Relaxed structures from a DFT study of these cases:
- N on O's site with added F near the interface of amorphous SiO2 on amorphous InGaZnO4 (model 2)
- N on O's site near the interface of amorphous SiO2 on amorphous InGaZnO4 (model 2)

They can include metastable forms and reference structures, such as a clean host or a free molecule. Learned potentials proposed many of the starting structures, and made any amorphous part.

A periodic cell (FGa20In20NO149Si35Zn20, charge +3, net moment 1 μB), relaxed in r2SCAN:
246
Lattice="11 0 0 0 11 0 0 0 26.7144" pbc="T T T"
O 3.49 9.3 0.006
O 1.308 7.072 0.057
In 10.954 9.24 0.061
Zn 8.957 1.275 0.217
O 6.972 1.526 0.237
Zn 10.645 3.589 0.5
O 7.172 4.049 0.531
O 6.58 6.997 0.667
O 6.834 9.572 0.842
O 9.704 10.71 1.035
Zn 5.897 0.21 1.063
Ga 2.51 10.706 1.075
Zn 2.782 7.842 1.161
O 9.825 7.984 1.305
Zn 2.291 2.748 1.604
Zn 10.99 6.476 1.676
O 4.173 0.198 1.791
O 9.55 2.567 1.813
O 0.933 4.345 1.841
O 3.913 6.469 1.769
O 1.506 9.287 1.796
O 9.043 5.522 1.977
O 1.557 1.038 2.11
In 8.51 9.341 2.236
Zn 10.507 0.862 2.455
In 7.877 3.632 2.538
In 5.719 6.799 2.583
O 3.398 3.501 2.913
O 1.258 6.908 3.13
In 2.781 5.456 3.208
O 6.613 2.189 3.349
O 7.412 7.813 3.397
Ga 4.483 10.363 3.445
In 0.06 3.701 3.598
O 6.758 5.238 3.634
Ga 1.57 8.695 3.627
O 6.307 10.358 3.561
O 8.885 10.913 3.616
Ga 8.581 6.229 3.706
O 3.498 8.838 3.71
Zn 4.751 2.49 3.786
Zn 1.854 0.938 4.169
O 0.125 1.79 4.261
O 9.21 4.303 4.278
Ga 7.315 0.806 4.385
O 3.765 0.757 4.455
O 4.306 6.308 4.599
O 0.869 10.148 4.606
O 9.793 7.165 4.653
O 1.513 4.713 4.983
Zn 6.885 8.935 4.953
Zn 10.085 0.253 5.16
Ga 5.747 5.163 5.288
O 4.624 3.625 5.444
Ga 3.734 7.871 5.524
O 1.812 8.007 5.603
O 8.611 1.492 5.723
In 0.284 6.472 5.8
O 5.07 9.181 5.866
O 6.203 0.863 6.01
Ga 2.835 3.807 6.009
In 9.013 3.446 6.197
O 6.511 6.652 6.198
O 8.155 9.63 6.232
In 4.25 0.197 6.44
O 2.314 2.064 6.366
O 6.982 4.13 6.5
Ga 1.044 9.616 6.483
O 10.982 0.117 6.943
Zn 5.996 2.57 6.985
O 9.362 5.389 7.04
Zn 7.87 0.365 7.236
O 2.634 10.181 7.339
Ga 0.817 1.672 7.41
Ga 7.593 5.787 7.433
O 3.916 7.414 7.432
Zn 5.878 8.1 7.419
O 10.602 3.047 7.55
O 10.735 8.462 7.532
O 3.327 4.451 7.679
O 1.119 6.133 7.683
Ga 8.892 8.79 7.662
O 4.723 1.466 8.149
Zn 10.852 4.765 8.336
Ga 2.919 6.131 8.405
O 7.745 7.492 8.419
O 7.443 1.82 8.591
Zn 3.337 2.731 8.628
In 3.514 9.107 8.888
O 5.589 9.466 8.865
O 8.341 10.049 8.952
O 1.69 1.805 9.074
Ga 0.383 7.531 9.074
O 7.098 4.979 9.171
O 10.269 6.159 9.602
O 2.182 7.637 9.553
In 5.922 0.699 9.703
F 1.808 4.969 9.883
O 4.365 6.179 9.888
Ga 8.546 2.373 10.004
O 10.014 1.28 10.076
Ga 8.611 5.62 10.114
Ga 5.551 4.769 10.192
O 4.204 3.456 10.301
Zn 9.693 10.398 10.29
In 7.052 8.723 10.355
O 10.923 8.842 10.517
Ga 0.709 1.723 10.572
O 9.224 3.958 10.727
O 3.393 10.078 10.777
N 3.873 1.261 11.085
Ga 2.72 4.081 11.191
O 7.312 1.862 11.293
O 8.099 6.947 11.267
O 6.042 10.433 11.351
Ga 3.979 6.889 11.533
In 1.584 9.558 11.587
O 1.214 3.164 11.736
O 8.567 9.6 11.748
O 6.094 4.766 11.941
O 0.875 0.541 11.965
O 5.561 7.802 11.997
O 3.888 1.395 12.238
Zn 10.508 4.436 12.17
In 9.776 7.946 12.299
O 3.202 5.341 12.435
O 2.88 7.995 12.473
O 10.956 6.237 12.556
In 7.467 0.206 12.699
Zn 7.066 3.266 12.716
In 4.491 9.637 12.698
In 6.983 6.329 12.998
Zn 1.455 6.931 13.427
O 0.522 8.871 13.43
In 0.996 1.87 13.584
O 8.294 4.595 13.644
O 2.674 10.404 13.707
O 9.112 0.595 13.836
O 6.286 1.927 13.825
O 10.502 3.298 13.887
O 8.474 7.453 13.976
O 5.827 10.465 14.142
In 3.663 5.019 14.404
O 2.63 2.994 14.471
O 5.436 6.216 14.492
Si 1.395 9.81 14.472
Si 9.295 3.967 14.788
O 0.41 0.085 14.892
Si 5.809 0.894 14.961
Si 9.731 10.93 15.136
O 2.334 6.462 15.168
O 9.274 9.411 15.41
Si 8.403 8.057 15.482
O 4.343 1.25 15.585
O 8.366 2.957 15.628
Si 3.371 2.481 15.846
Si 5.52 7.211 15.815
O 4.223 8.172 15.782
O 6.804 8.16 15.797
O 1.693 8.951 15.796
O 9.994 4.957 15.884
O 4.256 3.899 16.148
O 6.837 0.897 16.22
Si 2.697 7.742 16.16
O 9.452 0.745 16.485
Si 8.175 1.714 16.642
O 8.964 7.156 16.672
O 2.299 2.207 16.976
O 5.42 6.145 17.035
Si 9.549 5.765 17.236
Si 4.943 4.672 17.491
O 2.615 7.446 17.715
O 6.136 3.75 17.968
O 8.447 4.919 18.055
O 8.178 2.251 18.156
O 0.486 0.837 18.265
O 10.718 6.159 18.269
Si 1.757 1.836 18.462
O 3.767 4.756 18.56
Si 7.614 3.677 18.657
O 1.309 3.203 19.189
O 2.928 1.061 19.279
Si 2.676 7.888 19.283
O 9.878 9.761 19.29
Si 10.806 0.085 19.537
O 3.134 9.417 19.478
Si 10.965 6.57 19.832
O 1.228 7.571 19.895
O 3.737 6.944 20.029
Si 3.896 5.349 20.088
O 7.541 3.719 20.256
Si 2.666 10.769 20.251
O 9.908 1.159 20.361
O 9.774 7.435 20.517
O 1.075 10.664 20.467
Si 1.307 3.951 20.631
O 5.379 5.1 20.583
O 0.234 5.169 20.616
Si 9.344 8.994 20.663
O 2.766 4.595 20.94
O 7.752 9.04 21.005
Si 6.577 4.394 21.376
O 1.042 2.813 21.743
O 3.362 10.994 21.674
Si 9.396 0.62 21.807
O 7.777 0.545 21.89
O 9.898 10.025 21.853
O 7.357 5.532 22.177
O 5.633 9.905 22.224
Si 7.228 10.028 22.208
O 5.912 3.249 22.294
O 10.014 1.591 22.938
Si 4.398 10.711 22.871
Si 0.452 2.313 23.15
O 9.621 5.049 23.351
O 8.84 7.454 23.353
O 4.972 1.082 23.504
Si 8.255 5.935 23.451
Si 5.345 2.637 23.652
O 7.802 9.757 23.712
O 1.35 1.263 24.018
O 3.705 9.858 24.059
O 3.961 3.359 24.177
O 0.486 3.564 24.173
O 0.929 6.094 24.353
Si 8.848 8.708 24.373
Si 10.764 4.969 24.458
O 6.474 2.871 24.801
O 7.483 5.666 24.816
O 3.179 7.4 24.923
O 10.264 9.26 24.853
Si 3.947 8.797 25.248
O 5.547 8.539 25.375
Si 2.048 6.387 25.481
Si 1.127 1.348 25.623
Si 3.454 3.535 25.693
O 8.126 8.169 25.766
O 2.772 4.974 25.93
O 10.163 5.006 25.996
O 10.699 1.921 26.138
O 2.322 2.414 26.233
O 1.42 10.899 26.274
Si 6.331 2.95 26.406
Si 6.685 8.355 26.485
O 4.716 3.173 26.689
In 8.264 5.854 26.688

A periodic cell (FGa20In20NO149Si35Zn20, charge +3, net moment 1 μB), relaxed in r2SCAN:
246
Lattice="11 0 0 0 11 0 0 0 26.7144" pbc="T T T"
In 8.271 5.888 0.05
O 1.308 7.056 0.123
In 10.911 9.255 0.087
Zn 8.964 1.302 0.216
O 6.989 1.562 0.179
Zn 10.666 3.605 0.54
O 7.195 4.063 0.556
O 6.564 7.014 0.713
O 6.769 9.585 0.839
Zn 5.856 0.25 0.907
Zn 2.838 7.882 1.116
Ga 2.502 10.716 1.052
O 9.656 10.722 1.055
O 9.796 8.003 1.357
Zn 2.298 2.711 1.598
O 4.182 0.225 1.733
O 3.883 6.471 1.749
Zn 10.974 6.497 1.72
O 1.519 9.271 1.784
O 9.571 2.591 1.864
O 0.942 4.351 1.911
O 1.549 1.019 2.108
O 9.069 5.526 2.091
In 8.429 9.372 2.255
Zn 10.49 0.837 2.479
In 7.865 3.618 2.576
In 5.681 6.787 2.626
O 3.515 3.511 2.748
In 2.75 5.396 3.126
O 1.158 6.901 3.304
O 6.636 2.159 3.387
O 7.423 7.78 3.435
Ga 4.53 10.354 3.366
In 10.982 3.647 3.619
O 6.745 5.209 3.641
Ga 1.648 8.726 3.613
O 3.567 8.811 3.609
O 6.347 10.34 3.553
Zn 4.75 2.454 3.721
O 8.887 10.914 3.66
Ga 8.545 6.189 3.829
Zn 1.863 0.913 4.174
O 0.119 1.735 4.255
O 3.79 0.719 4.383
O 9.166 4.23 4.402
Ga 7.315 0.792 4.452
O 4.304 6.284 4.534
O 0.887 10.124 4.609
O 1.582 4.618 4.896
Zn 6.866 8.94 4.941
O 9.627 6.914 5.088
Zn 10.077 0.251 5.196
Ga 5.696 5.073 5.257
O 4.569 3.579 5.353
Ga 3.799 7.822 5.518
In 0.533 6.453 5.567
O 1.92 8.052 5.59
O 8.596 1.445 5.847
O 5.072 9.155 5.848
Ga 2.838 3.722 6.003
O 6.192 0.782 6.058
O 6.435 6.527 6.223
O 8.146 9.552 6.219
O 2.379 1.94 6.281
In 8.98 3.411 6.341
In 4.186 0.216 6.401
O 6.89 4.015 6.489
Ga 1.05 9.601 6.496
O 10.992 0.105 6.944
Zn 6.029 2.451 7.106
Zn 7.885 0.25 7.313
Ga 0.869 1.647 7.347
O 10.857 3.167 7.255
O 3.963 7.35 7.423
Zn 5.906 8.085 7.384
O 2.636 10.155 7.353
O 1.155 6.115 7.543
O 10.761 8.455 7.517
Ga 7.29 5.609 7.565
Ga 8.899 8.642 7.593
O 3.337 4.386 7.664
O 9.012 4.99 7.814
O 4.659 1.426 8.158
Zn 10.987 4.761 8.325
Ga 2.93 6.084 8.379
O 7.688 7.408 8.403
O 7.347 1.691 8.738
Zn 3.331 2.724 8.71
O 5.593 9.416 8.844
In 3.519 9.042 8.872
O 8.378 9.928 8.893
O 1.654 1.81 9.035
Ga 0.419 7.534 9.04
O 6.889 4.886 9.302
O 2.207 7.567 9.489
In 5.798 0.49 9.662
O 10.427 6.15 9.682
F 1.789 4.907 9.789
Ga 8.7 5.5 9.839
O 9.972 1.23 9.982
O 4.314 6.124 9.976
Ga 8.474 2.287 10.121
Zn 9.741 10.325 10.205
In 7.109 8.579 10.32
O 4.081 3.419 10.414
Ga 5.441 4.688 10.358
Ga 0.652 1.705 10.525
O 0.011 8.84 10.469
O 9.203 3.896 10.691
O 3.428 10.047 10.749
N 3.881 1.193 11.033
Ga 2.592 4.145 11.24
O 8.186 6.786 11.15
O 6.101 10.299 11.326
O 7.391 1.797 11.547
Ga 4.006 6.862 11.626
In 1.618 9.549 11.628
O 1.135 3.141 11.69
O 8.651 9.455 11.681
O 0.844 0.525 11.906
O 5.634 7.748 12.011
O 5.98 4.638 12.149
O 3.883 1.339 12.185
Zn 10.453 4.405 12.162
In 9.93 7.805 12.205
O 3.222 5.292 12.534
O 0.13 6.143 12.528
O 2.93 8.006 12.505
In 4.492 9.629 12.724
In 7.573 10.983 12.652
Zn 7.259 3.191 12.848
In 7.115 6.307 12.92
O 0.512 8.869 13.399
In 1.066 1.822 13.548
O 8.453 4.59 13.577
Zn 1.609 6.617 13.58
O 2.629 10.436 13.654
O 9.04 0.651 13.858
O 10.6 3.271 13.925
In 4.537 4.332 13.903
O 8.605 7.418 13.901
O 5.782 10.913 13.946
O 5.796 2.601 14.088
O 2.696 2.894 14.374
O 5.607 6.101 14.415
Si 1.369 9.792 14.451
Si 9.421 3.994 14.791
O 0.374 0.084 14.858
Si 5.654 1.2 14.964
Si 9.709 10.953 15.128
O 2.299 6.444 15.294
Si 8.416 8.051 15.389
O 9.239 9.434 15.356
O 4.243 8.169 15.525
O 8.419 3.023 15.587
O 6.798 8.169 15.574
Si 5.517 7.185 15.655
O 4.241 1.285 15.762
O 1.746 9.022 15.794
Si 3.272 2.572 15.87
O 10.052 5.014 15.884
O 6.812 1.076 16.08
O 4.192 3.958 16.113
Si 2.734 7.757 16.091
O 9.399 0.759 16.479
Si 8.168 1.79 16.6
O 8.908 7.176 16.627
O 2.149 2.369 16.963
O 5.404 6.222 16.951
Si 9.547 5.819 17.22
Si 4.881 4.765 17.415
O 2.831 7.635 17.682
O 6.095 3.862 17.919
O 8.453 4.955 18.024
O 8.116 2.313 18.115
O 0.425 0.946 18.282
O 10.687 6.25 18.264
Si 1.69 1.954 18.463
O 3.755 4.876 18.54
Si 7.561 3.749 18.614
O 1.249 3.301 19.225
Si 2.735 8.012 19.246
O 2.884 1.178 19.255
O 9.862 9.859 19.315
O 3.171 9.538 19.523
Si 10.785 0.184 19.562
Si 10.995 6.69 19.804
O 1.243 7.705 19.768
Si 3.895 5.443 20.072
O 3.718 7.038 20.067
O 7.498 3.777 20.219
Si 2.661 10.891 20.248
O 9.882 1.245 20.402
O 9.818 7.536 20.539
O 1.07 10.774 20.477
O 5.372 5.191 20.591
O 0.281 5.317 20.632
Si 1.308 4.063 20.653
Si 9.353 9.079 20.683
O 2.79 4.655 20.935
O 7.761 9.102 21.026
Si 6.544 4.425 21.361
O 3.365 0.134 21.675
Si 9.384 0.693 21.845
O 1.017 2.946 21.788
O 7.767 0.602 21.949
O 9.897 10.103 21.886
O 5.863 3.256 22.249
O 7.331 5.505 22.237
O 5.624 9.967 22.211
Si 7.22 10.077 22.227
Si 4.39 10.771 22.86
O 10.001 1.67 22.974
Si 0.442 2.388 23.173
O 9.592 5.051 23.418
O 8.801 7.456 23.383
Si 8.223 5.935 23.503
O 4.979 1.107 23.561
Si 5.338 2.674 23.636
O 7.775 9.771 23.735
O 1.336 1.307 24.017
O 3.699 9.866 24.02
O 3.95 3.391 24.168
O 0.481 3.599 24.249
O 0.887 6.134 24.405
Si 8.817 8.717 24.392
Si 10.739 4.996 24.517
O 6.484 2.951 24.766
O 7.476 5.695 24.89
O 3.138 7.419 24.944
O 10.238 9.261 24.877
Si 3.933 8.812 25.213
O 5.524 8.512 25.368
Si 2.026 6.394 25.518
Si 1.121 1.367 25.622
Si 3.456 3.549 25.688
O 8.106 8.193 25.801
O 2.756 4.978 25.941
O 10.155 5.036 26.067
O 10.705 1.943 26.176
O 2.336 2.41 26.234
O 1.388 10.907 26.268
Si 6.353 3.004 26.374
Si 6.651 8.351 26.494
O 4.738 3.199 26.661
O 3.492 9.344 26.684

A periodic cell (FGa20In20NO149Si35Zn20, charge +1, net moment 1 μB), relaxed in r2SCAN:
246
Lattice="11 0 0 0 11 0 0 0 26.7144" pbc="T T T"
O 1.315 7.094 0.028
In 0.012 9.2 0.087
O 3.472 9.254 0.062
Zn 8.981 1.216 0.265
O 6.986 1.484 0.32
Zn 10.637 3.564 0.502
O 7.183 4.011 0.519
O 6.579 6.997 0.685
O 6.886 9.579 0.891
Ga 2.54 10.682 1.14
O 9.757 10.66 1.062
Zn 2.755 7.785 1.238
O 9.819 7.926 1.267
Zn 6.047 0.236 1.442
Zn 2.299 2.678 1.627
O 3.941 6.386 1.709
Zn 10.957 6.428 1.704
O 9.561 2.518 1.812
O 0.95 4.272 1.837
O 1.48 9.284 1.816
O 4.192 0.155 1.882
O 9.059 5.46 1.95
O 1.574 1 2.188
In 8.56 9.278 2.257
Zn 10.526 0.798 2.518
In 7.869 3.546 2.527
In 5.705 6.745 2.603
O 3.449 3.424 2.897
O 1.359 6.887 2.973
In 2.802 5.375 3.148
O 6.625 2.07 3.351
O 7.426 7.749 3.389
Ga 4.458 10.285 3.538
In 0.06 3.624 3.59
O 6.775 5.156 3.595
Ga 1.554 8.637 3.636
O 6.3 10.346 3.552
O 8.882 10.889 3.602
Ga 8.581 6.15 3.68
O 3.492 8.742 3.669
Zn 4.746 2.364 3.816
O 9.19 4.221 4.243
Zn 1.836 0.93 4.323
O 0.053 1.724 4.297
Ga 7.336 0.732 4.479
O 4.355 6.229 4.527
O 9.906 7.074 4.479
O 3.775 0.665 4.572
O 0.865 10.092 4.623
O 1.512 4.688 4.895
Zn 6.922 8.856 4.959
Zn 10.012 0.079 5.241
Ga 5.778 5.056 5.268
O 4.637 3.55 5.406
Ga 3.732 7.764 5.482
O 1.807 7.909 5.533
O 8.613 1.401 5.83
In 0.243 6.411 5.836
O 5.097 9.08 5.781
Ga 2.828 3.774 5.915
O 6.244 0.803 6.106
O 6.582 6.566 6.102
O 8.3 9.644 6.056
O 2.196 2.065 6.25
In 9.024 3.37 6.168
O 7.009 4.06 6.505
Ga 1.097 9.54 6.478
In 4.35 0.055 6.55
O 9.461 5.348 6.903
O 0.027 0.03 6.976
Zn 5.995 2.541 7.133
O 3.904 7.279 7.331
O 2.688 10.047 7.326
Zn 7.793 0.397 7.426
Ga 0.793 1.628 7.397
Ga 7.72 5.789 7.363
Zn 5.855 7.889 7.364
O 10.779 8.361 7.421
O 3.347 4.442 7.541
Ga 8.949 8.805 7.526
O 10.554 2.974 7.566
O 1.125 6.001 7.667
O 4.648 1.438 8.16
Zn 10.86 4.674 8.341
O 7.884 7.486 8.253
Ga 2.921 6.049 8.402
Zn 3.289 2.786 8.523
O 5.6 9.196 8.735
O 7.284 1.913 8.821
O 8.416 10.08 8.798
In 3.561 8.98 8.916
O 1.695 1.787 9.034
Ga 0.383 7.484 9.024
O 7.25 5.059 9.091
O 2.166 7.541 9.453
O 10.329 6.088 9.575
O 4.611 3.545 9.9
F 2.173 4.747 9.886
O 4.469 6.364 9.853
O 9.964 1.312 10.052
Ga 8.504 2.418 10.124
Ga 5.69 4.994 10.081
In 5.523 1.475 10.17
Ga 8.669 5.652 10.153
In 7.019 8.912 10.228
Zn 9.753 10.405 10.188
O 10.901 8.802 10.41
Ga 0.698 1.704 10.541
O 9.251 3.986 10.747
O 3.322 10.025 10.697
Ga 3.071 3.717 11.228
O 8.098 7.064 11.169
O 6.034 10.651 11.168
N 3.895 1.993 11.638
O 7.339 2.05 11.578
Ga 3.986 6.912 11.561
In 1.556 9.465 11.58
O 8.563 9.633 11.616
O 1.229 3.127 11.668
O 0.768 0.445 11.88
O 6.198 4.946 11.857
Zn 10.649 4.359 12.121
O 5.469 8.012 12.066
In 9.809 7.931 12.24
O 2.635 7.789 12.341
O 3.396 5.184 12.36
In 4.42 10.083 12.532
In 7.552 0.184 12.591
O 3.419 1.206 12.561
O 10.928 6.182 12.563
Zn 7.095 3.492 12.869
In 6.951 6.565 12.914
O 0.342 8.911 13.343
Zn 1.563 6.548 13.394
In 1.209 1.798 13.455
O 8.415 4.731 13.638
O 2.602 10.181 13.722
O 5.803 0.189 13.858
O 9.069 0.581 13.861
O 10.601 3.264 13.859
O 8.444 7.619 13.915
O 5.651 2.913 14.134
In 4.155 4.647 14.197
Si 1.277 9.66 14.445
O 2.548 3.061 14.54
O 5.585 6.194 14.505
Si 9.444 4.043 14.716
O 0.4 0.003 14.935
Si 5.621 1.444 14.899
O 2.547 6.239 15.069
Si 9.729 10.942 15.154
Si 8.363 8.111 15.46
O 9.253 9.443 15.514
O 8.476 3.08 15.577
O 4.206 1.352 15.708
O 4.189 8.164 15.707
O 1.557 8.666 15.683
Si 5.501 7.232 15.783
O 6.76 8.237 15.768
Si 3.209 2.588 15.942
O 10.124 5.006 15.865
O 6.765 1.258 16.032
Si 2.697 7.561 16.026
O 4.112 3.965 16.279
O 9.376 0.791 16.472
Si 8.173 1.852 16.559
O 8.88 7.12 16.598
O 2.13 2.277 17.046
O 5.368 6.213 17.049
Si 9.557 5.784 17.179
Si 4.871 4.752 17.525
O 2.63 7.368 17.629
O 6.101 3.854 17.968
O 8.471 4.935 18.02
O 8.129 2.315 18.105
O 0.387 0.891 18.329
O 10.675 6.226 18.251
Si 1.662 1.88 18.53
Si 7.58 3.739 18.622
O 3.762 4.795 18.669
Si 2.651 7.889 19.166
O 2.84 1.087 19.326
O 1.259 3.248 19.273
O 3.063 9.442 19.342
O 9.786 9.802 19.331
Si 10.736 0.105 19.584
Si 10.939 6.617 19.807
O 1.206 7.609 19.816
O 3.698 7.016 20.029
O 7.484 3.783 20.225
Si 3.864 5.425 20.167
Si 2.607 10.733 20.218
O 9.869 1.181 20.441
O 9.765 7.472 20.538
O 1.019 10.63 20.471
O 0.197 5.234 20.627
Si 1.269 4.019 20.694
O 5.326 5.19 20.733
Si 9.306 9.014 20.704
O 2.716 4.681 21.018
O 7.721 9.041 21.067
Si 6.572 4.437 21.397
O 3.324 10.862 21.647
O 0.994 2.878 21.805
Si 9.367 0.628 21.881
O 9.869 10.034 21.901
O 7.748 0.547 21.967
O 7.415 5.549 22.171
O 5.964 3.276 22.337
O 5.616 9.881 22.291
Si 7.206 10.024 22.276
Si 4.35 10.686 22.876
O 10 1.595 23.008
Si 0.439 2.324 23.205
O 4.892 1.108 23.41
O 9.664 5.057 23.366
O 8.863 7.457 23.386
Si 8.291 5.933 23.464
Si 5.348 2.626 23.658
O 7.801 9.751 23.766
O 1.357 1.26 24.035
O 3.692 9.881 24.117
O 3.99 3.379 24.203
O 0.49 3.556 24.245
O 0.97 6.084 24.349
Si 8.856 8.703 24.418
Si 10.791 4.98 24.491
O 6.473 2.749 24.828
O 7.505 5.631 24.813
O 3.22 7.4 24.92
O 10.269 9.262 24.89
Si 3.954 8.807 25.301
O 5.558 8.581 25.423
Si 2.083 6.396 25.484
Si 1.152 1.332 25.65
Si 3.474 3.536 25.721
O 8.119 8.148 25.788
O 2.793 4.978 25.945
O 10.18 5.022 26.019
O 10.714 1.887 26.153
O 2.337 2.414 26.243
O 1.472 10.898 26.307
Si 6.341 2.879 26.436
Si 6.694 8.377 26.536
O 4.731 3.152 26.708
In 8.252 5.845 26.702

A periodic cell (FGa20In20NO149Si35Zn20, charge +2), relaxed in r2SCAN:
246
Lattice="11 0 0 0 11 0 0 0 26.7144" pbc="T T T"
O 1.312 7.068 0.046
In 10.991 9.212 0.09
O 3.491 9.259 0.059
Zn 8.984 1.233 0.253
O 6.988 1.482 0.294
Zn 10.658 3.564 0.504
O 7.197 3.999 0.523
O 6.576 6.968 0.68
O 6.866 9.549 0.875
Ga 2.535 10.674 1.126
O 9.736 10.673 1.061
Zn 2.768 7.79 1.216
Zn 5.984 0.197 1.279
O 9.831 7.948 1.301
Zn 2.318 2.679 1.617
O 3.936 6.397 1.726
Zn 10.979 6.437 1.675
O 9.582 2.526 1.827
O 0.972 4.274 1.837
O 1.492 9.271 1.815
O 4.188 0.168 1.862
O 9.072 5.471 1.956
O 1.571 0.998 2.173
In 8.542 9.298 2.256
Zn 10.522 0.807 2.516
In 7.892 3.565 2.537
In 5.714 6.749 2.6
O 3.443 3.424 2.917
O 1.326 6.873 3.026
In 2.799 5.381 3.155
O 6.649 2.113 3.384
O 7.429 7.761 3.388
Ga 4.482 10.297 3.511
In 0.079 3.627 3.585
O 6.794 5.175 3.604
Ga 1.563 8.636 3.635
O 6.32 10.346 3.553
O 8.907 10.892 3.62
Ga 8.602 6.174 3.681
O 3.505 8.758 3.671
Zn 4.77 2.385 3.802
Zn 1.855 0.909 4.262
O 0.1 1.737 4.323
O 9.223 4.235 4.258
O 3.778 0.679 4.543
Ga 7.352 0.744 4.457
O 4.364 6.231 4.542
O 9.866 7.102 4.565
O 0.882 10.096 4.627
O 1.536 4.68 4.924
Zn 6.926 8.874 4.953
Zn 10.052 0.115 5.241
Ga 5.798 5.073 5.265
O 4.668 3.55 5.426
Ga 3.743 7.778 5.476
O 1.823 7.921 5.545
O 8.628 1.403 5.828
In 0.272 6.405 5.829
O 5.101 9.091 5.793
Ga 2.861 3.786 5.942
O 6.248 0.801 6.084
O 6.593 6.581 6.129
O 8.274 9.636 6.101
In 9.067 3.364 6.177
O 2.276 2.076 6.351
In 4.338 0.07 6.512
O 7.043 4.068 6.485
Ga 1.114 9.546 6.483
O 9.486 5.328 6.945
O 0.048 0.039 6.989
Zn 5.997 2.546 7.039
O 3.906 7.303 7.338
O 2.698 10.07 7.345
Zn 7.81 0.365 7.389
Ga 0.828 1.625 7.427
Ga 7.73 5.768 7.355
Zn 5.854 7.895 7.358
O 10.807 8.371 7.439
Ga 8.971 8.775 7.531
O 10.578 2.96 7.614
O 3.407 4.449 7.577
O 1.15 6.008 7.673
O 4.675 1.438 8.139
O 7.972 7.43 8.316
Zn 10.888 4.68 8.359
Ga 2.942 6.064 8.399
Zn 3.303 2.764 8.508
O 7.323 1.892 8.795
O 5.63 9.158 8.765
O 8.434 10.06 8.805
In 3.58 8.995 8.918
Ga 0.41 7.493 9.032
O 1.715 1.777 9.095
O 7.222 5.04 9.085
O 2.19 7.556 9.478
O 10.377 6.095 9.624
F 2.119 4.735 9.87
O 4.445 6.299 9.853
O 4.584 3.469 10.018
In 5.593 1.36 10.063
Ga 8.498 2.452 10.117
Ga 5.677 4.94 10.082
Ga 8.659 5.72 10.08
O 9.948 1.321 10.159
In 7.083 8.884 10.221
Zn 9.768 10.409 10.167
O 10.938 8.836 10.422
Ga 0.685 1.725 10.579
O 9.21 4.036 10.728
O 3.379 10.043 10.722
Ga 2.981 3.731 11.206
O 8.109 7.082 11.179
O 6.071 10.615 11.177
N 3.773 1.814 11.514
O 7.29 2.065 11.549
Ga 4.003 6.847 11.565
In 1.6 9.486 11.574
O 8.597 9.656 11.633
O 1.18 3.168 11.703
O 0.898 0.512 11.943
O 6.142 4.969 11.861
Zn 10.615 4.456 12.056
O 5.488 7.96 12.075
In 9.821 7.978 12.256
O 3.361 5.141 12.37
O 2.709 7.807 12.359
In 7.586 0.217 12.585
O 3.614 1.238 12.554
O 10.929 6.239 12.59
In 4.51 9.885 12.556
Zn 7.016 3.501 12.85
In 6.99 6.535 12.938
O 0.406 8.945 13.34
Zn 1.554 6.631 13.414
In 0.942 1.889 13.544
O 8.313 4.802 13.614
O 2.682 10.212 13.695
O 9.177 0.661 13.779
O 10.499 3.39 13.836
O 5.834 0.154 13.853
O 8.466 7.639 13.933
O 5.594 2.869 14.097
In 4.083 4.679 14.241
Si 1.348 9.713 14.429
O 2.496 2.983 14.517
O 5.562 6.187 14.493
Si 9.337 4.139 14.707
O 0.435 0.044 14.921
Si 5.619 1.413 14.892
Si 9.748 0.005 15.117
O 2.534 6.264 15.078
O 8.373 3.136 15.515
Si 8.369 8.159 15.468
O 9.185 9.543 15.463
O 4.199 1.306 15.691
O 4.205 8.162 15.715
O 1.603 8.723 15.673
Si 5.499 7.205 15.788
O 6.765 8.198 15.783
Si 3.176 2.522 15.92
O 10.02 5.074 15.859
O 6.774 1.252 16.022
Si 2.706 7.588 16.042
O 4.06 3.92 16.264
O 9.413 0.905 16.401
Si 8.163 1.909 16.528
O 8.969 7.26 16.64
O 2.102 2.216 17.029
O 5.333 6.163 17.029
Si 9.5 5.848 17.199
Si 4.823 4.71 17.518
O 2.613 7.38 17.634
O 6.043 3.8 17.966
O 8.326 5.04 17.961
O 8.161 2.392 18.064
O 0.364 0.852 18.337
O 10.632 6.16 18.293
Si 1.638 1.846 18.527
Si 7.539 3.782 18.598
O 3.713 4.782 18.654
Si 2.627 7.877 19.184
O 2.823 1.066 19.322
O 1.24 3.224 19.259
O 9.781 9.766 19.348
O 3.048 9.425 19.369
Si 10.723 0.075 19.603
Si 10.92 6.584 19.837
O 1.177 7.589 19.811
O 3.667 6.988 20.035
O 7.486 3.81 20.201
Si 3.842 5.397 20.161
Si 2.595 10.725 20.234
O 9.846 1.152 20.447
O 1.008 10.618 20.493
O 9.748 7.439 20.566
Si 1.262 3.981 20.691
O 0.199 5.205 20.653
O 5.316 5.171 20.698
Si 9.293 8.985 20.724
O 2.714 4.633 21.016
O 7.707 9.017 21.078
Si 6.564 4.438 21.383
O 3.318 10.873 21.657
O 0.987 2.832 21.792
Si 9.353 0.605 21.893
O 9.856 10.01 21.917
O 7.734 0.525 21.982
O 7.394 5.552 22.168
O 5.962 3.267 22.316
O 5.601 9.863 22.293
Si 7.191 10.002 22.285
Si 4.347 10.685 22.879
O 9.991 1.572 23.016
Si 0.432 2.301 23.2
O 4.906 1.1 23.417
O 9.645 5.036 23.364
O 8.866 7.441 23.389
Si 8.278 5.921 23.461
Si 5.353 2.623 23.645
O 7.781 9.725 23.778
O 1.355 1.246 24.035
O 3.689 9.881 24.122
O 3.993 3.372 24.192
O 0.488 3.544 24.228
O 0.954 6.075 24.354
Si 8.853 8.688 24.419
Si 10.78 4.963 24.481
O 6.478 2.765 24.815
O 7.491 5.622 24.81
O 3.197 7.398 24.927
O 10.261 9.258 24.893
Si 3.951 8.796 25.292
O 5.553 8.544 25.409
Si 2.07 6.381 25.485
Si 1.154 1.325 25.647
Si 3.477 3.528 25.709
O 8.126 8.121 25.795
O 2.79 4.965 25.939
O 10.176 5.004 26.015
O 10.721 1.888 26.158
O 2.347 2.4 26.24
O 1.462 10.886 26.305
Si 6.346 2.887 26.422
Si 6.689 8.34 26.52
O 4.737 3.153 26.7
In 8.256 5.826 26.693
